Relaxed point defects in CH2ON (P21/c)

Each is one defect in a periodic cell, named by the atoms that it adds and removes. Nearby atoms may have rearranged, and its site needn't be the most stable one. Unless it was free, the lattice is the bulk crystal's, which may come from another functional.

One C vacancy (C23H48N24O24, charge -2), loosely relaxed in r2SCAN+rVV10:
119
Lattice="6.2644 0 -6.2495 0 10.1076 0 9.7439 0 6.8252" pbc="T T T"
N 6.164 3.396 -5.386
H 6.978 4.004 -5.44
H 6.565 2.435 -5.342
C 7.77 0.871 -4.964
H 7.899 9.897 -4.857
H 4.539 4.797 -4.478
N 8.808 1.396 -4.354
C 4.401 5.869 -4.379
O 9.017 2.686 -4.218
H 4.675 8.562 -4.057
O 4.403 0.473 -3.933
O 9.804 0.63 -3.766
C 5.367 6.666 -3.792
N 5.414 7.974 -3.675
H 6.211 6.138 -3.355
H 6.004 3.679 -3.187
H 5.878 1.438 -3.115
H 6.173 8.421 -3.147
H 10.67 1.598 -2.844
H 10.509 3.894 -2.719
N 6.526 1.88 -2.457
C 6.654 3.179 -2.473
N 11.395 2.144 -2.273
C 11.385 3.45 -2.25
O 2.628 7.355 -1.958
O 7.273 9.311 -1.98
H 7.18 1.296 -1.944
H 12.191 1.658 -1.865
C 1.975 4.049 -1.857
H 7.526 5.049 -1.815
H 1.895 5.123 -1.821
N 2.761 8.608 -1.833
O 12.496 9.692 -1.773
C 7.527 3.974 -1.731
C 12.336 4.314 -1.723
H 12.226 5.386 -1.719
O 7.999 7.265 -1.639
N 8.138 8.517 -1.502
N 3.109 3.552 -1.278
O 3.309 2.317 -1.185
H 3.816 0.109 -1.102
C 3.813 9.139 -1.148
H 4.182 6.464 -0.966
H 9.259 0.012 -0.854
N 8.465 3.484 -0.892
O 3.979 4.382 -0.849
C 9.211 9.041 -0.839
O 8.598 2.235 -0.703
H 9.533 6.343 -0.59
N 4.885 7.052 -0.522
C 4.77 8.36 -0.53
O 9.252 4.312 -0.29
H 0.295 6.851 -0.184
N 10.259 6.939 -0.196
C 10.17 8.251 -0.24
H 0.197 9.171 -0.081
H 5.628 6.604 0.026
H 5.552 8.89 0.005
H 5.069 3.427 0.266
H 10.981 8.772 0.26
H 11.007 6.497 0.357
H 10.524 1.091 0.514
H 4.96 1.152 0.511
H 10.435 3.368 0.616
H 15.408 3.497 0.558
O 1.531 5.855 0.657
N 5.811 2.969 0.808
C 5.813 1.666 0.941
C 11.309 1.585 1.08
N 11.199 2.895 1.122
O 6.739 5.649 1.135
H 6.563 3.524 1.207
O 2.156 7.885 1.209
N 2.322 6.637 1.269
O 12.149 5.579 1.403
O 7.433 7.705 1.513
C 6.773 0.883 1.573
H 11.914 3.441 1.594
H 12.276 9.817 1.558
H 6.681 9.918 1.639
C 12.266 0.783 1.66
N 7.577 6.453 1.655
O 12.831 7.633 1.794
H 3.419 5.035 1.95
N 13.025 6.381 1.869
C 3.361 6.116 1.985
N 7.873 1.392 2.188
O 8.07 2.639 2.262
N 13.283 1.284 2.437
H 8.658 4.867 2.398
C 8.626 5.945 2.368
H 3.717 8.932 2.391
C 4.279 6.91 2.649
H 8.97 8.633 2.55
O 8.722 0.58 2.697
O 13.349 2.511 2.689
N 4.38 8.217 2.752
C 9.586 6.74 2.965
N 9.689 8.047 2.97
H 5.077 6.368 3.146
H 5.132 8.6 3.333
H 10.388 6.218 3.48
H 10.457 8.494 3.493
H 9.898 1.492 3.865
H 9.882 3.764 3.99
N 10.667 1.94 4.372
C 10.731 3.247 4.427
O 11.647 9.397 4.481
H 11.39 1.371 4.802
O 7 7.648 4.762
N 7.114 8.901 4.942
N 7.254 3.89 5.055
O 7.502 2.657 5.201
O 8.128 4.755 5.38
C 8.172 9.42 5.635
H 8.177 0.389 5.719
H 8.539 6.771 5.7
N 9.26 7.326 6.162
C 9.159 8.636 6.206

One C vacancy (C23H48N24O24, charge -1, atomic moments summing to 0.6 μB), loosely relaxed in r2SCAN+rVV10:
119
Lattice="6.2644 0 -6.2495 0 10.1076 0 9.7439 0 6.8252" pbc="T T T"
H 7.121 3.93 -5.365
H 6.586 2.4 -5.265
N 6.27 3.377 -5.297
C 7.867 0.83 -4.927
H 7.522 9.99 -4.515
N 8.9 1.351 -4.285
O 9.075 2.611 -4.167
H 4.612 8.555 -4.068
O 4.396 0.528 -3.971
C 5.32 6.667 -3.803
N 5.352 7.973 -3.682
H 6.162 6.138 -3.365
H 6.098 8.415 -3.133
H 5.614 1.458 -2.931
H 5.648 3.72 -2.944
H 10.823 1.617 -2.792
H 10.667 3.898 -2.72
N 6.345 1.912 -2.371
C 6.416 3.22 -2.367
N 11.532 2.133 -2.243
C 11.521 3.445 -2.225
O 7.244 9.361 -2.035
H 7.065 1.348 -1.927
C 1.99 4.057 -1.858
O 2.62 7.364 -1.942
H 12.305 1.626 -1.82
H 1.914 5.132 -1.834
H 7.329 5.095 -1.778
N 2.768 8.614 -1.818
O 12.507 9.642 -1.828
C 7.362 4.018 -1.737
C 12.471 4.3 -1.677
H 12.377 5.374 -1.687
O 7.949 7.307 -1.679
N 8.099 8.555 -1.544
N 3.105 3.564 -1.242
H 3.833 0.116 -1.092
O 3.298 2.323 -1.14
C 3.818 9.146 -1.129
N 8.4 3.517 -1.015
H 9.214 0.043 -0.868
O 8.564 2.273 -0.859
H 4.167 6.468 -0.932
C 9.169 9.072 -0.871
O 3.96 4.391 -0.776
H 9.487 6.389 -0.657
O 9.225 4.335 -0.48
N 4.876 7.053 -0.493
C 4.778 8.361 -0.512
C 10.134 8.278 -0.272
H 0.296 6.822 -0.198
N 10.213 6.969 -0.24
H 0.226 9.128 -0.161
H 5.565 8.888 0.02
H 5.621 6.605 0.053
H 10.941 8.797 0.236
H 5.095 3.451 0.289
H 10.964 6.518 0.3
H 5.07 1.172 0.407
H 10.514 1.107 0.467
H 10.418 3.383 0.538
H 15.507 3.503 0.652
O 1.514 5.871 0.692
N 5.843 2.995 0.829
C 5.892 1.688 0.893
C 11.285 1.617 1.037
N 11.172 2.926 1.066
O 6.76 5.659 1.145
H 6.57 3.562 1.256
O 12.136 5.591 1.324
N 2.315 6.624 1.323
O 2.158 7.876 1.303
C 6.851 0.899 1.512
H 11.875 3.492 1.534
O 7.455 7.714 1.506
H 6.785 9.93 1.536
H 12.267 9.855 1.528
C 12.253 0.821 1.625
N 7.601 6.466 1.655
O 12.796 7.645 1.749
N 12.992 6.397 1.814
H 3.37 4.97 1.955
C 3.341 6.049 2.016
N 7.931 1.417 2.162
O 8.109 2.664 2.262
H 14.236 4.808 2.313
O 3.579 0.559 2.42
N 13.268 1.334 2.392
H 8.683 4.877 2.396
C 14.108 5.878 2.404
C 8.653 5.954 2.357
H 3.716 8.745 2.375
H 8.993 8.635 2.53
O 13.33 2.563 2.642
O 8.772 0.606 2.676
C 4.299 6.795 2.682
N 4.403 8.1 2.775
C 9.624 6.748 2.95
N 9.715 8.056 2.954
H 5.088 6.234 3.169
H 5.157 8.511 3.336
H 10.426 6.229 3.468
H 10.481 8.507 3.474
H 9.943 1.499 3.828
H 9.92 3.772 3.936
N 10.703 1.949 4.35
C 10.756 3.258 4.398
O 11.672 9.409 4.478
O 6.988 7.603 4.747
H 11.43 1.379 4.772
N 7.12 8.854 4.903
N 7.369 3.86 5.149
O 7.582 2.622 5.311
O 8.231 4.72 5.498
H 8.198 0.357 5.638
C 8.18 9.386 5.58
H 8.538 6.727 5.694
N 9.263 7.288 6.139
C 9.169 8.597 6.153

One H vacancy (C24H47N24O24, charge +1), loosely relaxed in r2SCAN+rVV10:
119
Lattice="6.2644 0 -6.2495 0 10.1076 0 9.7439 0 6.8252" pbc="T T T"
C 6.828 1.824 -5.553
N 6.797 3.134 -5.574
H 7.558 3.64 -5.127
C 7.787 1.013 -4.961
O 7.894 5.799 -4.855
H 7.701 10.047 -4.938
O 8.273 7.944 -4.685
N 8.877 1.512 -4.315
O 9.075 2.751 -4.202
H 4.572 8.59 -4.142
O 4.419 0.574 -4.032
O 9.722 0.688 -3.812
C 5.15 6.705 -3.643
N 5.25 8.014 -3.646
H 5.917 6.19 -3.071
H 5.989 8.47 -3.093
H 5.556 1.526 -2.945
H 5.528 3.806 -2.817
H 10.913 1.675 -2.743
H 10.95 3.957 -2.702
H 11.408 8.779 -2.606
N 6.297 1.979 -2.395
C 6.35 3.289 -2.33
N 11.668 2.125 -2.216
C 11.749 3.433 -2.182
H 7.03 1.412 -1.975
O 2.546 7.35 -1.991
O 7.133 9.373 -2.021
N 2.781 8.581 -1.934
H 12.381 1.558 -1.763
O 7.916 7.326 -1.792
C 7.306 4.077 -1.711
H 7.238 5.153 -1.673
O 12.526 9.556 -1.724
C 12.71 4.214 -1.561
H 12.671 5.291 -1.562
N 8.014 8.57 -1.579
H 4.049 0.011 -1.324
N 3.032 3.596 -1.288
O 3.236 2.356 -1.171
N 8.397 3.555 -1.074
C 3.825 9.075 -1.148
O 8.581 2.308 -0.989
N 13.768 3.689 -0.874
C 9.071 9.086 -0.88
H 9.07 0.055 -0.802
O 13.925 2.443 -0.753
O 3.846 4.429 -0.759
H 9.441 6.397 -0.724
O 9.238 4.363 -0.561
H 3.787 6.445 -0.637
O 14.61 4.495 -0.35
N 10.163 6.988 -0.316
C 10.048 8.294 -0.294
C 4.384 8.345 -0.147
H 0.248 8.941 -0.125
H 0.203 6.659 -0.038
N 4.2 7.028 0.099
H 10.918 6.541 0.222
H 10.838 8.816 0.24
H 5.154 1.12 0.268
H 5.087 3.388 0.266
H 10.475 1.145 0.496
H 10.427 3.425 0.48
H 5.04 8.868 0.543
H 15.794 3.616 0.731
H 15.74 1.332 0.778
C 5.939 1.636 0.813
N 5.837 2.943 0.803
C 11.274 1.664 1.019
N 11.181 2.97 1.011
H 6.534 3.529 1.26
O 12.098 5.628 1.276
C 6.896 0.845 1.428
H 11.901 3.545 1.444
H 4.026 5.436 1.415
O 6.607 5.561 1.364
C 3.917 6.52 1.399
H 6.888 9.874 1.368
N 2.373 6.769 1.528
C 12.247 0.872 1.612
O 7.307 7.628 1.636
H 12.221 9.902 1.572
N 7.499 6.379 1.744
O 12.782 7.681 1.663
N 12.923 6.433 1.808
N 7.945 1.363 2.135
N 13.306 1.385 2.302
O 8.097 2.608 2.27
H 8.712 4.808 2.299
C 8.646 5.885 2.301
O 13.451 2.63 2.461
C 13.956 5.913 2.542
C 4.655 7.177 2.53
H 8.924 8.574 2.506
H 3.818 9.053 2.486
H 13.975 4.834 2.582
O 8.78 0.552 2.657
C 9.636 6.693 2.832
N 9.681 8.005 2.877
N 4.491 8.383 2.905
H 5.378 6.576 3.069
H 10.494 6.185 3.263
H 10.473 8.468 3.325
H 9.968 1.475 3.703
H 9.911 3.758 3.765
N 10.71 1.954 4.232
C 10.741 3.264 4.261
O 11.811 9.415 4.287
H 11.476 1.424 4.637
H 11.625 5.153 4.836
O 6.977 7.49 4.778
C 11.693 4.077 4.861
N 7.141 8.727 4.943
H 8.285 0.201 5.604
C 8.24 9.23 5.577
H 8.536 6.52 5.78
N 9.248 7.112 6.209
C 9.19 8.426 6.177

One H vacancy (C24H47N24O24, charge -1), loosely relaxed in r2SCAN+rVV10:
119
Lattice="6.2644 0 -6.2495 0 10.1076 0 9.7439 0 6.8252" pbc="T T T"
C 6.852 1.726 -5.585
N 6.758 3.034 -5.604
H 7.471 3.623 -5.178
C 7.817 0.94 -4.978
H 7.792 9.969 -5.011
N 8.877 1.459 -4.295
O 9.025 2.709 -4.165
H 4.281 4.925 -4.246
H 4.552 8.681 -4.127
O 4.399 0.658 -4.02
O 9.724 0.657 -3.786
C 5.185 6.811 -3.667
N 5.27 8.117 -3.681
H 5.965 6.311 -3.101
H 6.008 8.577 -3.136
H 5.544 1.61 -2.931
H 5.504 3.891 -2.768
H 10.886 1.596 -2.742
H 10.933 3.878 -2.713
N 6.293 2.062 -2.393
C 6.334 3.371 -2.301
N 11.639 2.047 -2.206
C 11.728 3.356 -2.188
O 7.251 9.515 -2.139
H 7.028 1.483 -1.992
O 2.475 7.464 -1.969
C 2 4.074 -1.916
H 1.973 5.154 -1.894
H 12.353 1.465 -1.773
O 7.944 7.455 -1.796
N 2.69 8.709 -1.763
C 7.283 4.164 -1.676
C 12.689 4.144 -1.576
H 7.178 5.237 -1.598
H 12.656 5.222 -1.608
N 8.071 8.693 -1.614
O 3.206 2.277 -1.162
N 3.065 3.532 -1.247
N 8.383 3.647 -1.056
H 4.094 6.621 -1.065
C 3.744 9.159 -1.076
H 3.787 0.128 -0.999
O 8.576 2.398 -0.988
N 13.743 3.629 -0.879
C 9.1 9.201 -0.865
H 9.128 0.17 -0.82
O 13.892 2.379 -0.748
O 3.906 4.317 -0.718
H 9.433 6.523 -0.701
N 4.904 7.025 -0.585
O 9.227 4.45 -0.54
C 4.764 8.304 -0.541
O 14.582 4.434 -0.359
N 10.149 7.094 -0.261
C 10.057 8.403 -0.263
H 0.259 8.924 -0.224
H 0.243 6.643 -0.121
H 5.557 8.861 -0.027
H 5.128 1.191 0.306
H 5.1 3.468 0.324
H 10.907 6.638 0.261
H 10.85 8.914 0.275
H 10.407 3.49 0.482
H 10.43 1.208 0.553
H 15.8 1.203 0.718
H 15.748 3.482 0.687
C 5.925 1.694 0.847
N 5.85 3.003 0.856
O 1.398 5.688 0.919
N 11.165 3.04 1.012
C 11.241 1.73 1.052
H 6.553 3.582 1.32
O 12.129 5.681 1.278
O 2.042 7.752 1.337
C 6.874 0.876 1.441
H 11.887 3.624 1.43
N 2.248 6.507 1.413
H 6.82 9.906 1.396
O 6.798 5.477 1.604
C 12.208 0.943 1.651
O 12.783 7.747 1.655
H 12.16 9.973 1.658
N 12.95 6.503 1.81
O 7.447 7.572 1.772
N 7.667 6.336 1.917
H 3.446 4.93 1.964
C 3.355 6.002 2.02
N 7.943 1.37 2.13
N 13.285 1.458 2.315
O 8.115 2.615 2.279
H 3.618 8.671 2.301
O 13.437 2.707 2.441
H 8.95 4.819 2.469
C 8.853 5.893 2.454
C 13.987 6.002 2.536
O 8.783 0.551 2.625
C 4.318 6.797 2.621
H 8.999 8.553 2.591
N 4.35 8.102 2.717
C 9.806 6.747 2.976
N 9.795 8.061 2.989
H 5.162 6.279 3.064
H 5.105 8.553 3.24
H 10.678 6.3 3.446
H 10.518 8.578 3.521
H 9.91 1.581 3.685
H 9.972 3.858 3.804
N 10.67 2.003 4.229
C 10.772 3.31 4.292
O 6.271 9.502 4.382
H 11.369 1.369 4.625
O 11.576 9.564 4.575
O 6.933 7.444 4.792
N 7.116 8.691 4.887
H 8.27 0.171 5.508
C 8.206 9.203 5.528
H 8.496 6.535 5.763
C 9.174 8.409 6.126
N 9.228 7.102 6.182

One O vacancy (C24H48N24O23, charge +1, atomic moments summing to 0.8 μB), loosely relaxed in r2SCAN+rVV10:
119
Lattice="6.2644 0 -6.2495 0 10.1076 0 9.7439 0 6.8252" pbc="T T T"
C 6.853 1.712 -5.595
N 6.779 3.019 -5.62
O 7.654 5.688 -5.259
H 7.502 3.59 -5.187
C 7.803 0.914 -4.972
H 7.767 9.943 -5.003
N 8.854 1.425 -4.268
O 9.038 2.668 -4.158
H 4.491 8.654 -4.154
O 4.403 0.641 -3.96
C 5.149 6.754 -3.768
N 5.217 8.066 -3.75
O 9.657 0.604 -3.702
H 5.968 6.23 -3.286
H 5.995 8.517 -3.285
H 5.564 1.572 -2.907
H 5.553 3.864 -2.901
H 10.9 1.565 -2.739
H 10.933 3.84 -2.704
N 6.304 2.058 -2.38
C 6.364 3.368 -2.375
N 11.654 2.017 -2.206
C 11.737 3.326 -2.185
O 7.302 9.295 -2.016
H 7.044 1.551 -1.904
C 2.007 4.127 -1.941
H 1.96 5.204 -1.946
O 2.56 7.422 -1.898
H 12.374 1.442 -1.774
C 7.32 4.175 -1.776
H 7.255 5.252 -1.791
N 2.713 8.667 -1.76
O 12.463 9.458 -1.799
C 12.699 4.119 -1.581
H 12.662 5.196 -1.602
N 8.231 8.762 -1.428
N 3.081 3.615 -1.269
O 3.248 2.369 -1.151
N 8.4 3.68 -1.102
C 3.778 9.183 -1.07
H 3.805 0.154 -1.039
O 8.571 2.434 -0.963
H 9.442 0.203 -0.879
N 13.762 3.609 -0.889
H 4.11 6.495 -0.888
O 13.922 2.362 -0.764
O 3.921 4.429 -0.759
C 9.29 9.232 -0.849
H 9.484 6.484 -0.657
O 9.236 4.511 -0.614
N 4.83 7.075 -0.461
C 4.732 8.387 -0.464
O 14.594 4.424 -0.37
N 10.195 7.07 -0.204
C 10.219 8.357 -0.208
H 0.218 8.907 -0.195
H 0.239 6.626 -0.132
H 5.563 6.621 0.101
H 5.523 8.903 0.074
H 5.075 3.493 0.302
H 10.931 6.555 0.333
H 11.041 8.817 0.33
H 5.078 1.215 0.372
H 10.434 3.478 0.488
H 10.459 1.204 0.585
H 15.795 1.199 0.707
H 15.772 3.477 0.671
N 5.834 3.035 0.826
C 5.902 1.727 0.863
N 11.192 3.035 1.018
C 11.273 1.728 1.074
O 6.778 5.698 1.107
H 6.566 3.605 1.245
O 12.017 5.692 1.284
C 6.873 0.927 1.448
H 11.911 3.621 1.433
O 2.058 7.74 1.401
N 2.228 6.491 1.505
O 7.484 7.752 1.456
H 6.813 9.956 1.46
N 7.62 6.502 1.619
C 12.237 0.941 1.682
O 12.698 7.733 1.684
H 12.185 9.971 1.692
N 12.866 6.488 1.807
N 7.954 1.439 2.115
O 8.123 2.683 2.238
H 3.338 4.894 2.194
C 3.301 5.973 2.183
H 8.708 4.912 2.346
C 8.674 5.991 2.321
H 3.669 8.657 2.33
N 13.31 1.456 2.351
O 13.475 2.702 2.459
H 13.969 4.88 2.485
C 13.926 5.958 2.478
O 8.795 0.618 2.609
H 8.966 8.672 2.563
C 4.29 6.762 2.747
N 4.388 8.072 2.753
C 9.623 6.786 2.948
N 9.694 8.094 2.978
H 5.102 6.24 3.246
H 5.155 8.523 3.27
H 10.422 6.269 3.473
H 10.439 8.55 3.524
H 9.965 1.571 3.707
H 9.981 3.849 3.769
N 10.716 2.024 4.241
C 10.791 3.333 4.277
O 11.614 9.475 4.56
H 11.44 1.45 4.667
O 6.929 7.407 4.776
N 7.082 8.656 4.909
C 8.168 9.174 5.549
H 8.205 0.146 5.562
H 8.504 6.496 5.746
C 9.149 8.385 6.134
N 9.227 7.078 6.164

One O vacancy (C24H48N24O23, charge -1, atomic moments summing to 0.7 μB), loosely relaxed in r2SCAN+rVV10:
119
Lattice="6.2644 0 -6.2495 0 10.1076 0 9.7439 0 6.8252" pbc="T T T"
C 6.853 1.714 -5.562
N 6.776 3.025 -5.606
O 7.657 5.686 -5.261
H 7.501 3.607 -5.193
C 7.824 0.929 -4.966
H 7.776 9.958 -4.959
N 8.906 1.444 -4.313
O 9.063 2.695 -4.19
O 4.379 0.622 -4.016
H 4.595 8.643 -4.05
C 5.223 6.758 -3.692
N 5.32 8.065 -3.628
H 6.022 6.205 -3.206
H 6.066 8.528 -3.049
H 5.554 1.549 -2.928
H 5.557 3.815 -2.855
H 10.904 1.592 -2.742
H 10.921 3.876 -2.67
N 6.31 1.994 -2.394
C 6.378 3.306 -2.358
N 11.655 2.045 -2.208
C 11.733 3.355 -2.171
O 7.126 9.373 -2.058
H 7.023 1.388 -1.987
C 2.018 4.139 -1.952
H 1.973 5.217 -1.958
O 2.564 7.427 -1.876
H 12.379 1.467 -1.787
C 7.331 4.12 -1.771
H 7.261 5.197 -1.787
N 2.725 8.678 -1.747
C 12.699 4.144 -1.569
H 12.655 5.222 -1.575
N 8 8.547 -1.539
N 3.09 3.626 -1.282
O 3.251 2.376 -1.155
H 3.847 0.165 -1.091
N 8.419 3.639 -1.105
C 3.801 9.194 -1.088
O 8.605 2.395 -0.956
H 9.084 0.131 -0.933
N 13.77 3.629 -0.9
C 9.024 9.151 -0.937
O 13.929 2.379 -0.768
O 3.937 4.435 -0.774
H 4.124 6.524 -0.849
O 9.258 4.474 -0.619
H 9.419 6.463 -0.65
C 4.773 8.413 -0.486
O 14.62 4.438 -0.394
N 4.853 7.102 -0.438
N 10.131 7.088 -0.279
C 10.038 8.402 -0.337
H 0.251 8.922 -0.166
H 0.257 6.642 -0.087
H 5.591 8.938 -0.004
H 5.592 6.653 0.117
H 10.865 8.931 0.126
H 10.898 6.654 0.248
H 5.093 3.463 0.294
H 5.121 1.179 0.358
H 10.429 1.203 0.527
H 10.419 3.487 0.463
H 15.767 3.474 0.684
H 15.779 1.192 0.777
N 5.848 3.012 0.824
C 5.931 1.702 0.856
C 11.24 1.721 1.031
N 11.167 3.032 0.998
H 6.569 3.594 1.243
O 6.727 5.663 1.183
O 12.08 5.703 1.334
O 2.095 7.753 1.326
H 11.891 3.609 1.419
H 6.865 9.944 1.434
C 6.901 0.914 1.454
N 2.241 6.504 1.493
C 12.203 0.928 1.633
O 7.39 7.723 1.596
H 12.156 9.958 1.622
N 7.568 6.474 1.706
O 12.774 7.756 1.731
N 12.931 6.505 1.852
N 7.971 1.428 2.125
H 3.317 4.92 2.24
C 3.287 5.998 2.208
N 13.278 1.433 2.305
O 8.125 2.679 2.264
H 8.707 4.884 2.344
O 3.499 0.638 2.429
O 13.442 2.683 2.44
C 8.655 5.962 2.351
H 3.643 8.676 2.386
H 14.04 4.9 2.512
C 13.998 5.978 2.516
O 8.825 0.618 2.626
H 8.978 8.638 2.553
C 4.27 6.785 2.788
N 4.376 8.094 2.785
C 9.632 6.751 2.933
N 9.708 8.063 2.967
H 5.075 6.261 3.293
H 5.132 8.543 3.314
H 10.454 6.233 3.417
H 10.465 8.517 3.491
H 9.968 1.586 3.696
H 9.984 3.869 3.774
N 10.719 2.038 4.234
C 10.797 3.348 4.272
O 6.298 9.506 4.385
O 11.616 9.488 4.574
H 11.441 1.458 4.654
O 6.966 7.444 4.776
N 7.137 8.692 4.895
H 8.267 0.169 5.564
C 8.216 9.198 5.561
H 8.524 6.521 5.782
N 9.251 7.096 6.201
C 9.179 8.406 6.163

One N vacancy (C24H48N23O24, charge +1), loosely relaxed in r2SCAN+rVV10:
119
Lattice="6.2644 0 -6.2495 0 10.1076 0 9.7439 0 6.8252" pbc="T T T"
H 5.969 1.12 -5.902
N 6.763 2.957 -5.566
C 6.819 1.648 -5.473
H 7.518 3.541 -5.211
C 7.8 0.862 -4.896
H 7.732 9.894 -4.842
N 8.942 1.388 -4.354
H 4.431 8.723 -4.055
C 5.155 6.899 -3.67
N 5.191 8.21 -3.622
O 4.131 0.967 -3.525
H 5.977 6.4 -3.164
H 5.71 3.832 -3.058
H 5.924 8.689 -3.075
H 11.019 1.505 -2.897
H 11.077 3.783 -2.869
H 4.056 1.511 -2.657
H 6.719 2.355 -2.516
C 6.563 3.431 -2.524
N 11.75 1.956 -2.326
C 11.842 3.264 -2.297
O 7.089 9.556 -2.035
H 12.444 1.367 -1.868
C 2.063 4.026 -1.855
C 7.398 4.246 -1.893
O 2.562 7.367 -1.855
H 1.974 5.1 -1.78
H 7.36 5.326 -1.818
H 12.732 5.141 -1.663
O 7.825 7.511 -1.672
N 2.682 8.608 -1.656
C 12.756 4.062 -1.629
N 7.957 8.764 -1.548
O 3.45 2.245 -1.372
N 3.21 3.514 -1.345
N 8.528 3.705 -1.195
O 8.698 2.486 -1.097
H 9.044 0.269 -0.882
N 13.774 3.545 -0.878
O 4.059 4.306 -0.852
H 4.128 6.461 -0.883
C 3.698 9.109 -0.894
C 9.033 9.299 -0.886
H 3.664 0.07 -0.75
O 13.904 2.297 -0.71
O 9.315 4.537 -0.684
H 9.389 6.661 -0.689
N 4.823 7.02 -0.396
O 14.588 4.348 -0.322
C 4.685 8.32 -0.323
C 10.003 8.532 -0.271
N 10.102 7.225 -0.235
H 0.237 6.57 -0.054
H 0.242 8.853 -0.136
H 5.589 6.556 0.112
H 5.367 1.104 0.151
H 5.259 3.388 0.19
H 10.799 9.063 0.243
H 10.618 1.256 0.317
H 10.483 3.552 0.268
H 10.861 6.776 0.288
H 5.448 8.829 0.259
C 6.123 1.634 0.723
N 6.004 2.939 0.733
H 15.739 3.405 0.742
N 11.229 3.116 0.83
C 11.345 1.824 0.891
O 1.427 5.605 0.968
O 6.798 5.601 1.108
H 6.681 3.525 1.218
C 7.081 0.853 1.35
H 11.877 3.742 1.318
O 12.059 5.762 1.323
H 7.077 9.883 1.304
O 2.056 7.667 1.406
N 2.246 6.424 1.503
O 7.422 7.665 1.571
C 12.259 1.089 1.674
N 7.611 6.42 1.656
O 12.695 7.83 1.742
H 12.221 0.014 1.782
O 2.878 2.637 1.942
N 12.877 6.583 1.855
N 8.113 1.383 2.065
O 8.247 2.633 2.217
H 3.39 4.843 2.159
C 3.322 5.92 2.181
H 8.734 4.827 2.332
C 8.679 5.904 2.335
O 3.549 0.588 2.359
N 13.138 1.732 2.434
H 3.612 8.6 2.416
O 13.304 2.961 2.474
H 14.032 5.022 2.536
C 13.957 6.096 2.536
O 8.968 0.59 2.583
H 8.978 8.576 2.583
C 4.275 6.718 2.792
N 4.337 8.026 2.841
C 9.626 6.694 2.973
N 9.691 8.001 3.025
H 5.091 6.205 3.295
H 5.094 8.481 3.366
H 10.429 6.176 3.489
H 10.434 8.455 3.569
H 9.957 1.513 3.752
H 9.978 3.789 3.942
N 10.729 1.943 4.288
C 10.81 3.246 4.384
O 6.296 9.442 4.398
H 11.423 1.317 4.697
O 11.588 9.428 4.657
O 6.961 7.381 4.803
N 7.136 8.627 4.908
H 8.28 0.105 5.559
C 8.218 9.135 5.572
H 8.502 6.467 5.808
N 9.234 7.031 6.234
C 9.171 8.339 6.187

One N vacancy (C24H48N23O24, charge -1), loosely relaxed in r2SCAN+rVV10:
119
Lattice="6.2644 0 -6.2495 0 10.1076 0 9.7439 0 6.8252" pbc="T T T"
C 6.807 1.854 -5.601
N 6.717 3.161 -5.635
H 7.385 3.821 -5.217
O 7.334 5.77 -5.19
C 7.749 1.041 -4.994
H 7.677 10.072 -5.016
N 8.825 1.512 -4.305
O 9.027 2.751 -4.179
H 4.577 8.628 -4.058
O 4.411 0.635 -3.971
O 9.641 0.68 -3.791
C 5.222 6.747 -3.668
N 5.296 8.057 -3.622
H 6.021 6.22 -3.163
H 6.027 8.51 -3.061
H 5.568 1.627 -2.916
H 5.66 3.915 -2.922
H 10.832 1.589 -2.762
H 10.851 3.874 -2.748
N 6.323 2.078 -2.386
C 6.438 3.385 -2.381
N 11.587 2.05 -2.238
C 11.659 3.361 -2.231
O 7.204 9.526 -2.028
H 7.027 1.493 -1.938
C 2.044 4.1 -1.926
H 1.995 5.178 -1.903
O 2.568 7.395 -1.858
H 12.314 1.477 -1.811
C 7.406 4.164 -1.77
H 7.404 5.241 -1.824
H 12.579 5.239 -1.672
N 2.724 8.64 -1.675
C 12.624 4.161 -1.642
O 7.855 7.464 -1.61
N 8.048 8.708 -1.526
N 3.119 3.574 -1.268
O 3.277 2.323 -1.156
N 8.445 3.632 -1.065
N 13.694 3.653 -0.962
H 3.79 0.101 -0.892
H 9.211 0.183 -0.911
O 8.578 2.379 -0.929
C 3.756 9.131 -0.941
C 9.146 9.214 -0.892
O 13.859 2.405 -0.825
O 3.984 4.37 -0.78
H 4.096 6.454 -0.783
H 9.475 6.536 -0.712
O 9.298 4.424 -0.548
N 4.843 7.024 -0.395
C 4.739 8.331 -0.362
N 10.194 7.107 -0.275
C 10.121 8.414 -0.317
H 0.218 8.931 -0.103
H 0.214 6.574 0.061
H 5.601 6.567 0.121
H 5.547 8.844 0.147
H 10.956 6.649 0.243
H 10.947 8.929 0.166
H 5.13 3.455 0.294
H 5.133 1.173 0.379
H 10.481 1.191 0.542
H 10.449 3.47 0.481
H 15.701 3.58 0.639
H 15.752 1.336 0.699
N 5.882 3 0.828
C 5.947 1.691 0.877
N 11.206 3.02 1.016
C 11.287 1.712 1.051
O 6.897 5.628 1.105
H 6.609 3.578 1.247
O 12.095 5.685 1.337
H 11.921 3.607 1.44
O 2.102 6.728 1.427
C 6.904 0.895 1.487
O 7.52 7.694 1.544
H 6.842 9.925 1.496
H 12.205 9.95 1.65
C 12.248 0.921 1.659
N 7.696 6.448 1.658
O 12.779 7.752 1.732
H 3.124 4.985 1.909
N 12.937 6.5 1.857
C 3.155 6.064 1.974
N 7.981 1.412 2.149
N 13.313 1.438 2.341
O 8.144 2.661 2.266
H 8.82 4.872 2.36
C 8.76 5.949 2.359
H 3.528 8.71 2.409
O 13.467 2.687 2.463
H 14.036 4.896 2.533
C 13.99 5.973 2.537
C 4.182 6.749 2.521
O 8.828 0.602 2.649
N 4.331 8.11 2.55
H 9.034 8.621 2.586
H 5.035 6.183 2.876
C 9.697 6.751 2.988
N 9.76 8.06 3.024
H 5.05 8.496 3.158
H 10.5 6.244 3.514
H 10.498 8.522 3.574
H 9.981 1.56 3.723
H 10.006 3.839 3.812
N 10.737 2.004 4.258
C 10.82 3.314 4.303
O 6.322 9.517 4.371
O 11.635 9.473 4.633
H 11.455 1.413 4.675
O 6.984 7.451 4.749
N 7.155 8.697 4.88
H 8.281 0.164 5.57
C 8.225 9.194 5.566
O 8.278 4.463 5.781
H 8.508 6.552 5.795
C 9.171 8.394 6.204
N 9.242 7.089 6.254
